Relaxed structures: amorphous C63Si21N16 at 2.196 g/cm³

A learned potential made each cell by melting and quenching, and DFT then relaxed it at 0 K.

A cell of the glass, at a fixed density (63 C, 16 N and 21 Si atoms), relaxed in r2SCAN+rVV10:
100
Lattice="10.5899 0 0 0 10.5899 0 0 0 10.5899" pbc="T T T"
C 8.273 3.397 0.03
C 4.801 2.621 0.161
C 9.009 2.232 0.286
C 6.799 5.916 0.29
C 1.528 8.882 0.318
C 2.733 8.05 0.416
C 0.487 0.458 0.712
N 3.03 0.075 0.795
C 8.837 4.519 0.796
C 1.644 10.219 0.758
C 5.229 3.82 1.049
C 8.11 5.686 0.963
C 4.594 6.475 0.976
C 10.086 2.607 1.135
C 6.04 6.575 1.228
C 0.475 1.665 1.443
C 4.345 4.963 1.413
Si 4.191 1.208 1.474
N 9.975 3.962 1.517
Si 5.696 9.464 1.598
C 3.553 7.495 1.68
C 6.167 3.459 1.937
N 7.183 8.798 1.924
N 5.61 0.504 2.217
Si 7.587 7.097 2.244
C 3.385 4.756 2.308
C 4.199 8.628 2.4
N 9.355 8.055 2.588
C 7.1 2.987 2.664
Si 8.488 9.499 2.691
N 3.305 1.703 2.896
N 0.996 6.064 2.924
Si 2.736 6.325 2.939
Si 1.348 1.587 3.015
Si 0.294 4.484 2.987
Si 6.818 1.192 3.316
N 8.266 0.358 3.397
Si 3.108 3.37 3.398
N 1.394 3.266 3.474
Si 0.075 7.448 3.465
C 3.637 9.107 3.599
C 1.494 0.158 4.036
Si 1.66 8.975 4.033
Si 3.295 0.276 4.124
C 9.69 4.366 4.317
N 3.834 6.472 4.354
Si 7.136 3.429 4.466
Si 7.206 6.819 4.61
N 4.064 3.506 4.764
N 6.313 1.945 4.901
C 8.864 3.643 4.861
C 6.464 5.071 5.063
Si 4.378 8.014 5.123
Si 4.547 5.122 5.163
C 10.112 7.286 5.233
C 8.77 7.251 5.565
N 4.014 0.545 5.661
Si 4.78 2.099 5.687
C 6.134 7.977 5.677
C 1.753 8.155 5.723
C 0.544 7.643 6.195
C 6.839 4.79 6.405
C 3.017 8.322 6.456
C 8.386 7.976 6.722
C 7.016 8.505 6.756
C 4.297 5.292 6.988
Si 3.125 10.258 7.037
C 4.169 2.734 7.326
C 4.244 4.047 7.385
N 1.851 0.686 7.483
C 6.985 4.422 7.565
C 3.267 7.369 7.622
C 0.146 7.798 7.582
C 9.377 8.243 7.706
C 4.457 6.479 7.798
C 6.85 9.488 7.783
Si 2.593 2.029 8.007
C 7.954 9.94 8.604
N 3.948 10.031 8.579
C 2.385 7.388 8.678
C 1.012 7.898 8.683
C 9.134 9.193 8.708
C 6.853 4.51 8.929
Si 5.623 10.131 8.931
C 5.077 6.292 9.076
C 7.845 0.557 9.384
C 6.51 1.103 9.425
C 6.292 5.611 9.54
C 2.425 2.888 9.565
C 10.081 9.477 9.703
C 0.6 8.625 9.842
C 6.125 2.302 9.918
C 7.118 3.416 9.867
C 2.981 7.109 9.932
C 3.553 2.868 10.082
C 4.246 6.599 10.123
Si 3.682 9.528 10.23
C 8.906 0.957 10.259
C 9.99 0.061 10.48
N 5.351 9.43 10.518

A cell of the glass, at a fixed density (63 C, 16 N and 21 Si atoms), relaxed in r2SCAN+rVV10:
100
Lattice="10.5899 0 0 0 10.5899 0 0 0 10.5899" pbc="T T T"
C 2.369 0.654 0.075
C 3.423 7.681 0.139
C 3.258 8.94 0.147
C 8.23 1.097 0.189
C 8.053 6.669 0.378
C 1.671 1.581 0.509
C 8.283 9.086 0.575
C 7.16 4.134 0.884
Si 1.06 3.258 1.076
C 7.013 6.542 1.27
C 7.708 1.602 1.378
C 7.053 2.889 1.533
C 6.435 5.251 1.472
N 2.554 4.085 1.573
C 6.651 7.682 1.974
C 7.611 8.862 1.97
N 10.432 3.229 2.42
C 5.326 5.133 2.368
C 6.922 10.041 2.498
C 6.138 2.84 2.605
C 5.396 7.666 2.595
C 7.583 0.762 2.655
C 4.642 6.453 2.707
C 0.673 5.86 2.828
C 5.138 3.78 2.907
Si 2.305 5.148 2.949
C 8.876 8.585 2.891
C 3.273 6.664 3.018
C 0.227 7.126 3.014
C 4.809 8.893 3.015
C 5.661 10.013 3.008
C 9.088 0.469 3.104
C 9.316 7.263 3.142
C 9.687 9.759 3.144
C 2.603 7.955 3.212
C 1.147 8.235 3.189
Si 9.984 4.757 3.318
C 3.454 9.106 3.321
C 5.211 0.699 3.437
C 6.413 1.612 3.423
C 8.599 6.03 3.436
C 0.61 9.532 3.4
Si 10.071 1.92 3.609
C 2.952 10.439 3.642
C 3.883 1.007 3.666
C 1.538 10.575 3.839
Si 3.88 2.948 4.104
N 2.585 4.106 4.342
C 1.025 1.202 4.397
Si 7.428 5.547 4.826
Si 6.533 2.486 5.097
N 7.634 3.814 5.103
C 10.386 4.636 5.226
N 5.702 5.698 5.331
C 1.494 1.932 5.477
N 4.856 2.751 5.515
Si 9.251 3.175 5.5
Si 1.394 3.778 5.56
C 8.157 6.658 6.102
N 6.647 1.37 6.375
C 5.108 5.484 6.355
Si 9.886 6.081 6.356
N 0.28 7.523 6.434
C 7.601 7.804 6.406
N 7.042 8.854 6.659
Si 4.967 1.577 6.835
Si 10.112 9.19 6.816
Si 2.117 1.813 7.191
Si 6.821 10.454 7.208
C 9.29 2.646 7.275
N 1.77 3.697 7.428
Si 1.649 7.802 7.436
N 1.203 9.601 7.363
C 4.439 5.284 7.499
N 5.068 10.544 7.556
C 2.04 10.566 7.596
N 3.365 8.179 7.814
N 3.734 2.205 7.865
C 9.713 5.162 8.049
Si 8.775 0.972 8.114
C 9.148 3.707 8.194
Si 3.498 3.867 8.217
N 1.819 6.269 8.249
Si 3.658 9.849 8.269
Si 3.566 6.592 8.454
Si 0.876 4.83 8.56
C 9.582 8.855 8.606
C 9.234 6.181 9.055
C 9.252 10.073 9.201
C 9.269 7.632 9.277
C 8.516 3.313 9.497
C 8.358 1.929 9.637
C 8.468 5.652 10.115
C 3.116 10.141 10.14
N 1.092 4.302 10.189
C 3.529 6.427 10.312
C 8.084 4.338 10.38
Si 2.802 4.711 10.544
C 8.586 7.879 10.529
C 8.622 10.279 10.496

A cell of the glass, at a fixed density (63 C, 16 N and 21 Si atoms), relaxed in r2SCAN+rVV10:
100
Lattice="10.5899 0 0 0 10.5899 0 0 0 10.5899" pbc="T T T"
C 9.913 4.873 0.142
C 6.001 7.59 0.156
C 3.9 9.633 0.412
C 9.916 3.429 0.598
C 2.625 10.255 0.581
C 1.697 0.453 0.7
C 9.877 0.614 0.789
C 0.534 1.259 0.759
C 0.53 2.698 0.814
Si 4.193 7.791 0.752
C 9.494 9.774 0.803
C 8.685 2.781 0.892
C 8.731 1.375 0.994
C 5.058 10.366 1.046
Si 9.957 6.491 1.131
C 7.379 3.46 1.182
C 7.576 0.487 1.261
Si 4.457 4.308 1.625
Si 7.097 8.087 1.629
C 8.202 9.693 1.671
N 2.726 4.759 1.938
Si 7.269 5.187 1.945
N 8.319 6.757 1.957
Si 1.637 3.432 2.125
N 5.56 5.545 2.1
C 5.239 0.48 2.206
N 0.592 6.948 2.32
N 3.625 7.375 2.264
C 6.733 0.995 2.455
C 6.668 2.652 2.54
N 5.144 2.972 2.588
Si 2.271 6.33 2.588
N 2.512 2.112 2.845
Si 4.136 1.663 3.124
Si 4.986 6.764 3.205
C 8.357 9.794 3.197
N 6.404 7.768 3.253
C 0.73 9.889 3.525
C 7.515 0.23 3.645
N 0.562 3.505 3.591
C 7.785 4.645 3.623
Si 0.262 8.06 3.684
C 7.481 3.273 3.787
Si 7.978 7.132 3.782
N 0.79 0.408 3.921
Si 1.356 2.084 4.121
C 8.996 8.672 4.094
C 2.458 6.297 4.406
C 8.335 5.546 4.546
C 3.972 6.169 4.643
N 4.088 1.466 4.822
Si 0.213 4.473 5.048
C 7.416 0.419 5.06
C 1.374 7.356 5.068
C 7.644 2.858 5.169
C 4.543 5.086 5.174
C 1.325 5.875 5.215
N 5.171 4.134 5.54
C 8.69 8.806 5.598
Si 5.232 2.411 5.726
C 9.057 4.904 5.699
C 6.91 1.66 5.761
N 1.624 2.298 5.833
C 7.994 10.055 5.914
C 1.895 8.322 5.952
C 8.277 3.663 6.106
Si 3.077 1.462 6.248
C 0.718 3.238 6.394
C 2.369 9.289 6.538
C 8.772 8.053 6.843
C 9.455 5.531 7.008
N 4.298 2.288 7.136
C 2.928 10.429 7.11
C 7.75 10.141 7.309
C 9.291 6.804 7.475
Si 7.288 1.24 7.743
C 0.504 3.572 7.74
C 8.036 8.869 7.828
Si 8.181 3.402 7.937
C 9.848 4.481 8.1
C 3.694 10.545 8.248
Si 4.503 1.61 8.669
C 1.496 3.276 8.68
N 3.587 7.594 8.771
C 7.384 8.226 8.902
N 6.127 1.15 9.118
C 9.237 6.655 9.055
Si 4.385 9.179 9.145
C 7.738 6.925 9.344
C 2.498 3.175 9.407
C 9.761 5.235 9.393
C 3.848 3.038 9.728
C 6.261 8.758 9.687
C 3.318 7.037 9.818
Si 6.562 4.215 10.077
C 6.793 6.305 10.209
C 9.892 7.535 10.178
C 4.721 3.855 10.446
Si 6.422 10.589 10.42
C 9.777 8.768 10.581

A cell of the glass, at a fixed density (63 C, 16 N and 21 Si atoms), relaxed in r2SCAN+rVV10:
100
Lattice="10.5899 0 0 0 10.5899 0 0 0 10.5899" pbc="T T T"
N 9.743 4.724 0.021
Si 7.305 8.074 0.313
C 2.119 8.182 0.474
Si 6.204 1.727 0.943
C 2.348 6.845 0.921
N 4.441 2.066 0.999
Si 0.34 1.57 1.172
C 3.177 4.195 1.325
N 9.235 1.014 1.412
C 4.34 3.349 1.521
N 1.736 0.595 1.592
N 6.35 8.478 1.56
Si 9.768 4.221 1.754
C 6.741 3.41 1.868
Si 2.062 9.434 1.92
Si 3.404 0.951 2.039
C 1.86 6.16 2.111
N 0.348 3.003 2.177
C 5.47 3.947 2.199
N 3.812 9.858 2.16
C 2.545 4.921 2.364
C 8.085 3.639 2.576
Si 5.467 9.406 2.595
Si 8.606 1.666 2.87
C 10.138 5.637 2.899
C 0.665 6.49 2.962
Si 6.419 0.887 3.108
C 1.116 8.878 3.364
C 3.788 1.838 3.678
C 2.677 2.703 3.716
C 2.815 4.276 3.716
Si 0.713 2.427 3.79
C 8.138 4.541 3.849
Si 4.71 4.719 3.828
C 0.475 7.765 3.757
C 9.122 5.608 3.924
N 9.874 1.341 4.023
C 5.143 1.831 4.071
C 5.02 6.43 4.179
C 5.581 7.488 4.45
C 5.958 8.831 4.439
C 10.11 7.654 4.922
C 7.348 4.332 4.981
C 9.217 6.522 5.014
Si 5.872 3.17 5.148
Si 1.784 4.647 5.224
C 6.751 9.539 5.232
N 0.637 3.375 5.271
Si 9.293 0.535 5.487
C 10.115 8.534 6.025
C 7.504 10.34 5.974
C 7.435 5.271 6.093
C 8.314 6.39 6.127
C 10.565 9.918 6.091
N 9.189 1.888 6.58
N 2.185 5.361 6.633
Si 0.164 2.588 6.772
C 6.017 2.724 7.009
C 6.546 5.176 7.177
C 0.713 10.349 7.218
C 1.335 1.098 7.308
C 8.313 7.296 7.269
C 9.59 8.087 7.317
C 6.979 0.286 7.362
C 5.014 1.725 7.46
C 5.781 4.05 7.506
C 5.467 0.419 7.611
Si 7.78 2.008 7.574
C 2.662 1.089 7.818
C 3.704 2.159 7.889
N 0.121 3.862 7.98
Si 1.614 4.716 8.036
C 6.197 6.235 8.052
C 7.075 7.358 8.117
C 0.931 9.385 8.283
C 4.599 10.056 8.296
C 3.187 10.403 8.314
C 10.436 8.383 8.425
C 4.801 4.358 8.453
C 3.713 3.41 8.572
C 4.977 5.766 8.843
C 5.028 8.794 8.887
C 2.226 9.507 8.893
N 8.417 2.532 9.094
C 6.543 8.448 9.074
Si 7.259 10.194 9.075
Si 9.909 3.353 9.443
C 2.64 4.002 9.359
C 4.032 7.99 9.482
N 8.942 10.137 9.566
C 4.089 6.55 9.662
C 9.833 7.915 9.71
C 2.745 8.557 9.838
N 10.56 1.962 10.164
C 8.97 8.882 10.218
N 6.911 0.812 10.302
Si 8.828 1.166 10.294
C 3.049 6.037 10.545
C 2.898 4.626 10.581
Si 9.137 6.393 10.555
